Relaxed crystal structures

Ga2(HPO3)3·4H2O (P21), relaxed in r2SCAN:
{"group": "P2_1", "cell": {"a": 7.649, "b": 10.021, "c": 8.148, "beta": 110.85}, "sites": [["Ga", "2a", 0.0669, 0, 0.0237], ["Ga", "2a", 0.4131, 0.7708, 0.6217], ["H", "2a", 0.0426, 0.7337, 0.4554], ["H", "2a", 0.1055, 0.1603, 0.3684], ["H", "2a", 0.1235, 0.8228, 0.3363], ["H", "2a", 0.1593, 0.5922, 0.295], ["H", "2a", 0.2336, 0.4514, 0.2479], ["H", "2a", 0.2576, 0.24, 0.5117], ["H", "2a", 0.2655, 0.0274, 0.6012], ["H", "2a", 0.2745, 0.9462, 0.7719], ["H", "2a", 0.3466, 0.6732, 0.0793], ["H", "2a", 0.3856, 0.3115, 0.9258], ["H", "2a", 0.473, 0.4584, 0.7915], ["P", "2a", 0.2221, 0.7191, 0.9173], ["P", "2a", 0.2548, 0.2762, 1.0019], ["P", "2a", 0.4542, 0.9711, 0.3421], ["O", "2a", 0.0393, 0.6435, 0.8774], ["O", "2a", 0.0855, 0.3661, 0.9191], ["O", "2a", 0.1281, 0.5134, 0.22], ["O", "2a", 0.1533, 0.7494, 0.4213], ["O", "2a", 0.1506, 0.1814, 0.4939], ["O", "2a", 0.1999, 0.8698, 0.931], ["O", "2a", 0.2151, 0.1297, 0.9555], ["O", "2a", 0.241, 0.9736, 0.2612], ["O", "2a", 0.3102, 0.6897, 0.7807], ["O", "2a", 0.3274, 0.9527, 0.6784], ["O", "2a", 0.343, 0.304, 0.1997], ["O", "2a", 0.4656, 0.5964, 0.5526], ["O", "2a", 0.4841, 0.3462, 0.5427]]}

Os3GaSiP (P212121), relaxed in r2SCAN:
{"group": "P2_12_12_1", "cell": {"a": 4.799, "b": 4.81, "c": 14.493}, "sites": [["Os", "4a", 0.1294, 0.0823, 0.0391], ["Os", "4a", 0.1013, 0.0929, 0.3716], ["Os", "4a", 0.1236, 0.168, 0.708], ["Si", "4a", 0.8343, 0.794, 0.2768], ["Ga", "4a", 0.8385, 0.862, 0.6123], ["P", "4a", 0.8319, 0.85, 0.9392]]}

Os2GaP (P21), no spin, relaxed in r2SCAN:
{"group": "P2_1", "cell": {"a": 4.881, "b": 4.839, "c": 4.813, "beta": 85.08}, "sites": [["Os", "2a", 0.1137, 0.12, 0.8822], ["Os", "2a", 0.3863, 0.89, 0.344], ["Ga", "2a", 0.8337, 0.8576, 0.5795], ["P", "2a", 0.6772, 0.191, 0.0858]]}

Ga3PTe3 (C2221), relaxed in r2SCAN:
{"group": "C222_1", "cell": {"a": 11.42, "b": 11.827, "c": 5.784}, "sites": [["Ga", "4a", 0.3851, 0, 0], ["Ga", "8c", 0.1175, 0.2634, 0.9928], ["P", "4b", 0, 0.6168, 0.25], ["Te", "4b", 0, 0.1279, 0.25], ["Te", "8c", 0.2659, 0.3881, 0.2313]]}

Pb3Ga4O6(PO4)2 (P321), relaxed in r2SCAN:
{"group": "P321", "cell": {"a": 8.292, "c": 5.13}, "sites": [["Pb", "3e", 0.3959, 0, 0], ["Ga", "1a", 0, 0, 0], ["Ga", "3f", 0.7598, 0, 0.5], ["P", "2d", "1/3", "2/3", 0.5272], ["O", "2d", "1/3", "2/3", 0.2334], ["O", "6g", 0.4781, 0.2962, 0.3541], ["O", "6g", 0.2196, 0.0922, 0.7701]]}

Ga3PTe3 (C2221), relaxed in HSE06:
{"group": "C222_1", "cell": {"a": 11.558, "b": 11.641, "c": 11.516}, "sites": [["Ga", "8c", 0.8701, 0.8786, 0.1245], ["Ga", "8c", 0.3749, 0.8895, 0.1252], ["Ga", "8c", 0.6232, 0.1135, 0.1271], ["P", "4a", 0.7475, 0, 0], ["P", "4b", 0, 0.4991, 0.25], ["Te", "4a", 0.232, 0, 0], ["Te", "4b", 0, 0.0096, 0.25], ["Te", "8c", 0.2331, 0.2364, 0.2391], ["Te", "8c", 0.0103, 0.2445, 0.0111]]}

AuGaP4 (C2221), relaxed in r2SCAN:
{"group": "C222_1", "cell": {"a": 7.165, "b": 7.25, "c": 18.797}, "sites": [["Au", "8c", 0.3911, 0.2444, 0.049], ["Ga", "8c", 0.7373, 0.406, 0.1963], ["P", "8c", 0.979, 0.9987, 0.1254], ["P", "8c", 0.0549, 0.2433, 0.0618], ["P", "8c", 0.4927, 0.9883, 0.1235], ["P", "8c", 0.7384, 0.0662, 0.1932]]}

AuHgGaP2 (I212121), relaxed in r2SCAN:
{"group": "I2_12_12_1", "cell": {"a": 6.784, "b": 6.913, "c": 8.519}, "sites": [["Ga", "4c", 0, 0.25, 0.3744], ["P", "4a", 0.1847, 0, 0.25], ["P", "4b", 0.25, 0.5724, 0], ["Au", "4a", 0.5477, 0, 0.25], ["Hg", "4b", 0.25, 0.2056, 0]]}

PbGaO(PO4) (P212121), relaxed in r2SCAN:
{"group": "P2_12_12_1", "cell": {"a": 8.015, "b": 5.878, "c": 9.033}, "sites": [["Pb", "4a", 0.6039, 0.6971, 0.0866], ["Ga", "4a", 0.9639, -0.0334, 0.2724], ["P", "4a", 0.3501, 0.2766, 0.041], ["O", "4a", 0.1906, 0.2595, 0.14], ["O", "4a", 0.4998, 0.3126, 0.1432], ["O", "4a", 0.3379, 0.4815, 0.9338], ["O", "4a", 0.3682, 0.049, 0.9553], ["O", "4a", 0.9115, 0.2548, 0.3251]]}

Ru3GaSiP (P212121), relaxed in r2SCAN:
{"group": "P2_12_12_1", "cell": {"a": 4.748, "b": 4.744, "c": 14.373}, "sites": [["Ru", "4a", 0.1342, 0.0901, 0.041], ["Ru", "4a", 0.1073, 0.1023, 0.3738], ["Ru", "4a", 0.131, 0.1685, 0.7091], ["Si", "4a", 0.837, 0.8011, 0.2769], ["Ga", "4a", 0.8374, 0.8609, 0.6137], ["P", "4a", 0.8361, 0.8537, 0.9396]]}

Ru7GaSi5P (P212121), relaxed in r2SCAN:
{"group": "P2_12_12_1", "cell": {"a": 4.721, "b": 4.724, "c": 33.177}, "sites": [["Ru", "4a", 0.1361, 0.0901, 0.0179], ["Ru", "4a", 0.128, 0.0944, 0.1625], ["Ru", "4a", 0.1281, 0.0947, 0.3036], ["Ru", "4a", 0.1094, 0.102, 0.4449], ["Ru", "4a", 0.1318, 0.1689, 0.5914], ["Ru", "4a", 0.1283, 0.1649, 0.7329], ["Ru", "4a", 0.1288, 0.165, 0.8739], ["Si", "4a", 0.8363, 0.8023, 0.1211], ["Si", "4a", 0.8373, 0.8015, 0.2625], ["Si", "4a", 0.8388, 0.8004, 0.403], ["Ga", "4a", 0.8376, 0.8628, 0.5492], ["Si", "4a", 0.837, 0.8714, 0.6921], ["Si", "4a", 0.8368, 0.8716, 0.8333], ["P", "4a", 0.8375, 0.8557, 0.9733]]}
